Relaxed crystal structures

Ti10OsSb5 (I422), relaxed in r2SCAN:
{"group": "I422", "cell": {"a": 10.452, "c": 5.319}, "sites": [["Ti", "4c", 0, 0.5, 0], ["Ti", "16k", 0.0747, 0.2183, 0.2422], ["Os", "2a", 0, 0, 0], ["Sb", "2b", 0, 0, 0.5], ["Sb", "8j", 0.1632, 0.6632, 0.25]]}

Ti10FeSb5 (I422), relaxed in r2SCAN:
{"group": "I422", "cell": {"a": 10.464, "c": 5.237}, "sites": [["Ti", "4c", 0, 0.5, 0], ["Ti", "16k", 0.0756, 0.2186, 0.2395], ["Fe", "2a", 0, 0, 0], ["Sb", "2b", 0, 0, 0.5], ["Sb", "8j", 0.1634, 0.6634, 0.25]]}
